Relaxed surfaces of ZnTiTa2O8 (P2)

Miller indices refer to the conventional cell with roughly a = 4.7 Å, b = 5.7 Å, c = 5.0 Å, beta = 91.5°. A slab's termination, or an adsorbate's site, needn't be the most stable one. Unless it was free, the lattice is the bulk crystal's, which may come from another functional.

A (11-1) slab (32 O, 8 Ta, 4 Ti and 4 Zn atoms), relaxed in r2SCAN with the first 19 atoms held:
48
Lattice="6.7642 0 0 -3.1596 6.6361 0 0 0 26.1311" pbc="T T F"
O 0.123 0.83 11.056
Ta 4.962 0.898 11.435
O 3.037 0.529 11.55
Ta 3.382 4.253 11.458
O 1.962 5.475 11.727
Zn 0 4.86 11.828
Ti 1.58 1.667 11.904
O -1.962 5.053 12.42
O 0.261 3.031 12.619
O 2.899 2.929 12.787
O 5.17 1.12 13.345
O 1.149 0.902 13.703
O 0.123 5.672 14.003
Ta -0.222 2.459 14.405
Ta -1.802 5.74 14.383
O 3.037 5.372 14.497
O -1.642 3.681 14.675
Zn 3.16 3.066 14.775
Ti 1.58 6.509 14.851
O -1.154 4.691 7.549
O 1.461 4.469 7.835
O 3.606 2.631 7.933
O -0.116 2.251 8.446
O 1.962 0.627 8.472
Ta 1.774 2.728 8.536
Ta 0.163 5.789 8.566
Ti 5.051 3.451 8.719
Zn 0.061 0.119 9.095
O 4.782 0.157 9.378
O 3.818 4.804 9.628
O -0.323 4.731 9.941
O 1.96 2.93 10.381
O 4.709 2.654 10.702
O 1.236 3.333 15.338
O 3.479 1.29 15.511
O 6.112 1.191 15.718
O -1.65 5.944 16.252
O 1.176 5.783 16.595
Ta 1.364 3.886 17.214
Ta 3.162 0.751 17.442
O 1.639 1.947 17.568
O 3.159 4.073 17.713
Zn -0.45 1.591 17.842
O -0.306 3.661 17.974
Ti -2.147 5.305 18.025
O 4.457 1.608 18.306
O 3.576 6.507 18.573
O -0.593 6.132 18.699

A (11-1) slab (64 O, 16 Ta, 8 Ti and 8 Zn atoms), relaxed in r2SCAN with the first 40 atoms held:
96
Lattice="7.3499 0 0 -1.5342 12.2146 0 0 0 26.6891" pbc="T T F"
O 3.228 4.682 11.314
O -1.214 10.79 11.314
O 0.626 3.558 11.614
O 3.534 9.665 11.614
Ta 1.515 5.267 11.994
Ta 5.224 5.251 12.016
Ta 0.782 11.358 12.016
Ta 4.423 11.374 11.994
O 6.452 1.056 12.108
O 2.01 7.164 12.108
O -0.413 6.008 12.285
O 2.495 12.115 12.285
Zn 4.318 1.937 12.386
Zn -0.124 8.044 12.386
Ti 0.756 1.883 12.462
Ti 3.664 7.99 12.462
O 5.336 3.625 12.978
O 0.894 9.732 12.978
O 2.554 2.487 13.177
O 5.462 8.595 13.177
O 1.328 0.15 13.345
O 4.236 6.257 13.345
O 1.626 4.983 13.903
O 4.534 11.091 13.903
O 0.25 2.601 14.261
O 3.158 8.708 14.261
O 4.998 1.476 14.561
O 0.556 7.584 14.561
Ta 5.887 3.185 14.941
Ta 1.445 9.293 14.941
Ta 2.246 3.17 14.963
Ta 5.153 9.277 14.963
O 6.382 5.082 15.055
O 1.94 11.189 15.055
O 3.959 3.926 15.233
O -0.483 10.033 15.233
Zn 4.248 5.962 15.333
Zn -0.194 12.07 15.333
Ti 0.686 5.909 15.409
Ti 3.593 12.016 15.409
O 0.993 6.137 7.445
O 4.832 2.99 8.125
O 0.186 9.076 8.059
O 3.405 0.699 8.416
O 6.017 6.923 8.414
Zn 1.388 4.656 8.465
O 3.562 5.618 8.634
O -0.575 11.637 8.631
O 7.063 1.632 8.821
Ta 0.645 7.341 8.799
O 2.17 3.055 8.932
O 2.533 8.111 8.976
Ta 1.573 1.124 9.08
Ta 5.123 1.301 9.068
Ta 4.398 7.315 9.143
O 4.844 9.255 9.083
Ti 4.018 3.988 9.367
Ti -0.677 9.902 9.39
Zn 2.917 9.993 9.608
O 1.035 5.834 10.128
O 3.878 11.811 10.06
O 5.527 4.684 10.26
O 1.171 10.648 10.315
O 4.44 2.237 10.501
O -0.166 8.344 10.453
O 1.708 0.968 10.983
O 4.59 7.1 11.032
O 2.326 1.494 16.04
O 5.326 7.564 15.984
O 6.935 0.241 16.224
O 2.592 6.572 16.248
O 1.335 4.214 16.337
O 4.124 10.157 16.323
O 6.068 2.897 16.86
O 1.48 9.102 16.903
O 4.585 0.506 17.193
O 0.26 6.704 17.358
Ta 5.793 7.185 17.762
Ta 2.811 1.135 17.877
Ta 2.239 7.186 18.036
Ta 6.472 0.788 18.078
O 5.129 5.52 18.185
Zn 4.454 9.862 18.218
O 0.951 1.328 18.329
Zn 1.693 4.028 18.318
O 4.008 7.976 18.35
O 3.247 2.804 18.5
Ti 5.751 3.679 18.531
O -0.995 8.945 18.461
Ti 0.702 9.752 18.453
O 1.104 11.516 18.632
O 2.355 5.706 19.009
O 4.875 11.455 19.032
O -0.054 4.102 19.064
O 5.659 1.992 19.303
O 1.567 8.545 19.384

A (111) slab (32 O, 8 Ta, 4 Ti and 4 Zn atoms), relaxed in r2SCAN with the first 20 atoms held:
48
Lattice="6.915 0 0 3.2398 6.5973 0 0 0 27.2331" pbc="T T F"
O 3.771 1.163 11.504
O 4.847 5.813 11.599
Ta 5.077 2.669 12.115
Ta 6.697 6.005 12.138
O 8.548 5.439 12.226
Zn 6.915 0.018 12.501
O 6.576 3.841 12.458
Ti 8.535 3.442 12.576
O 3.579 3.528 12.983
O 1.425 1.696 13.25
O 5.49 1.476 13.62
O 6.384 6.284 13.983
O 3.771 6.033 14.404
O 8.522 4.086 14.499
Ta 1.838 0.942 15.015
Ta 3.457 4.278 15.038
O 5.308 3.713 15.126
O 3.336 2.114 15.358
Zn 6.915 4.889 15.401
Ti 5.295 1.716 15.476
O 2.67 3.2 8.127
O 4.976 0.881 8.368
Zn 3.203 1.425 8.648
O 7.02 2.84 8.646
O 1.556 0.392 8.858
Ta 6.6 1.082 9.201
Ta 8.454 4.071 9.263
O 2.883 5.551 9.488
Ti 4.874 5.204 9.863
O 6.772 5.262 9.924
O 4.716 3.458 10.334
O 1.857 3.095 10.762
O 6.396 1.381 11.043
O 7.273 1.769 15.848
O 5.117 0.065 16.235
O 5.519 6.345 16.528
O 3.179 4.674 16.815
O 7.494 4.274 17.301
O 5.176 2.456 17.495
Ta 8.677 5.721 18.08
Ti 2.115 0.242 18.249
O 2.12 2.009 18.208
Ta 6.976 2.57 18.179
Zn 3.636 3.283 18.273
O 7.043 0.44 18.401
O 7.051 6.432 18.878
O 2.584 4.584 19.25
O 6.641 3.095 19.785

A (010) slab (16 O, 4 Ta, 2 Ti and 2 Zn atoms), relaxed in r2SCAN with the first 12 atoms held:
24
Lattice="4.6784 0 0 -0.1102 4.9886 0 0 0 24.9824" pbc="T T F"
O 3.536 0.879 10.426
O 1.032 4.109 10.426
Ta -0.055 2.494 10.681
Ti 2.339 0 11.582
O 1.203 1.625 11.864
O 3.365 3.364 11.864
O 3.302 0.906 13.119
O 1.266 4.082 13.119
Ta 2.284 2.494 13.559
Zn 0 0 14.27
O 1.026 1.721 14.743
O 3.542 3.268 14.743
O 3.304 1.21 7.29
O 1.264 3.779 7.29
Zn 0 0 8.069
Ta 2.284 2.494 8.122
O 0.967 1.579 9.123
O 3.601 3.41 9.123
O 3.484 0.924 16.047
O 1.084 4.064 16.047
Ta -0.055 2.494 16.368
Ti 2.339 0 17.021
O 1.118 1.432 17.494
O 3.451 3.556 17.494

A (021) slab (40 O, 10 Ta, 5 Ti and 5 Zn atoms), relaxed in r2SCAN with the first 24 atoms held:
60
Lattice="4.6784 0 0 -0.2204 11.475 0 0 0 26.572" pbc="T T F"
Ta 4.513 8.268 11.044
Ta 2.284 2.51 11.082
O 1.266 4.108 11.483
O 1.093 6.928 11.643
O 0.922 9.799 11.62
O 1.026 1.252 11.729
O 3.192 5.684 12.379
O 3.542 2.597 12.493
O 3.255 8.44 12.502
O 3.316 11.328 12.488
Zn 4.568 4.327 12.932
Ti 2.119 9.992 13.059
Ta 4.623 1.131 13.508
Ta 2.174 6.847 13.546
O 1.156 8.445 13.947
O 1.032 2.661 14.084
O 0.983 11.266 14.107
O 0.916 5.59 14.193
O 3.082 10.021 14.843
O 3.365 1.303 14.966
O 3.426 4.19 14.953
O 3.432 6.934 14.957
Zn 4.458 8.664 15.396
Ti 2.229 2.855 15.523
O 2.724 8.454 7.369
O 4 5.199 7.452
O 3.741 2.515 7.641
O 3.059 11.173 7.604
Zn 3.458 6.879 7.899
Ti 2.624 1.182 8.33
Ta 4.579 3.91 8.624
Ta 2.191 9.693 8.636
O 1.022 11.289 8.904
O 1.315 5.311 9.084
O 1.365 2.587 9.183
O 0.817 8.529 9.367
O 3.386 1.249 10.029
O 3.414 6.974 9.996
O 3.46 4.079 10.129
O 3.341 9.739 10.116
Zn -0.111 11.365 10.457
Ti 2.193 5.653 10.569
Ta 4.443 5.538 15.945
Ta 2.106 11.256 15.966
O 1.283 1.359 16.465
O 1.093 4.155 16.618
O 0.809 9.92 16.643
O 0.904 6.998 16.675
O 3.287 5.657 17.382
O 3.217 11.194 17.415
O 3.27 2.869 17.536
O 3.228 8.495 17.907
Zn -0.006 1.473 18.158
Ti 1.931 7.21 18.202
Ta 2.006 4.05 18.322
Ta -0.085 9.806 18.335
O 0.884 2.926 19.152
O 0.951 8.465 19.157
O 1.736 5.703 19.28
O 0.212 11.329 19.27

A (10-1) slab (24 O, 6 Ta, 3 Ti and 3 Zn atoms), relaxed in r2SCAN with the first 12 atoms held:
36
Lattice="5.6686 0 0 0 6.7642 0 0 0 24.2203" pbc="T T F"
O 0.494 1.642 10.9
O 3.284 1.594 11.096
Ta 4.979 0.222 11.306
Zn 0.021 3.605 11.306
O 3.284 5.615 11.516
O 0.494 5.567 11.711
O 1.846 3.482 12.742
O 4.538 3.344 12.933
Ti 3.001 2.025 13.031
Ta 2.101 5.407 13.031
O 4.538 0.706 13.129
O 1.846 0.568 13.32
O 0.223 4.86 7.327
O 3.322 4.652 7.752
Ta 4.922 3.464 8.031
O 0.495 1.901 8.103
O 3.398 2.063 8.101
Zn 0.166 6.63 8.06
O 1.815 6.662 9.213
Ta 2.143 1.86 9.44
Ti 2.966 5.207 9.388
O 4.504 6.521 9.501
O 1.796 3.711 9.826
O 4.619 3.918 9.775
O 0.482 5.204 14.449
O 3.307 5.165 14.555
Zn 5.521 0.345 14.731
Ta 5.039 3.687 14.779
O 3.338 2.496 14.925
O 0.558 2.223 15.332
O 4.09 0.414 16.231
Ta 2.249 1.611 16.277
Ti 3.281 5.609 16.359
O 4.544 4.291 16.559
O 1.689 6.547 16.688
O 2.337 2.603 17.681

A (120) slab (40 O, 10 Ta, 5 Ti and 5 Zn atoms), relaxed in r2SCAN with the first 20 atoms held:
60
Lattice="4.9898 0 0 0.2066 10.9381 0 0 0 26.9971" pbc="T T F"
Zn 0 0.011 11.319
Ta 2.65 8.58 11.923
O 1.04 7.512 12.056
O 0.904 1.916 12.298
O 1.701 4.642 12.327
O 1.904 10.284 12.275
Ti 5.041 3.556 12.656
Ta 2.495 1.089 13.098
O 3.392 2.761 13.467
O 4.157 5.193 13.461
O 4.292 10.935 13.461
O 3.395 8.104 13.596
Zn 5.093 6.949 13.743
Ta 2.547 4.58 14.347
O 0.937 3.511 14.48
O 1.801 6.284 14.699
O 1.007 8.854 14.722
O 1.598 0.642 14.751
Ti 5.145 10.493 15.08
Ta 2.598 8.027 15.522
O 1.728 9.864 7.465
O 1.928 1.719 7.613
Ti 0.667 0.546 8.025
O 4.202 7.999 8.524
O 4.046 10.933 8.535
O 4.532 2.326 8.577
Ta 2.992 9.372 8.788
O 3.579 5.24 8.925
Zn 0.155 4.102 9.123
Ta 2.896 1.824 9.363
O 1.411 0.322 9.661
O 1.893 3.364 9.796
O 1.047 5.92 9.794
O 1.701 8.585 9.978
Ti 0.146 7.44 10.158
Ta 2.739 5.126 10.55
O 4.063 9.332 10.728
O 3.395 1.2 11.125
O 4.203 3.925 11.052
O 3.557 6.841 11.119
O 4.027 1.19 15.855
O 3.487 9.686 15.89
Zn 4.965 2.878 16.038
O 4.091 6.945 16.023
O 3.255 4.043 16.056
Ta 2.442 0.558 16.841
O 1.018 10.448 16.905
O 1.603 2.256 17.103
O 1.53 7.692 17.16
O 0.501 4.674 17.462
Ti 4.77 6.403 17.803
Ta 2.259 4.03 17.891
O 3.145 5.769 18.328
O 3.279 0.172 18.39
O 4.003 8.148 18.559
Zn 4.964 9.953 18.568
Ta 2.174 7.739 18.955
O 2.623 3.277 19.397
O 0.849 6.454 19.371
O 1.456 9.266 19.575
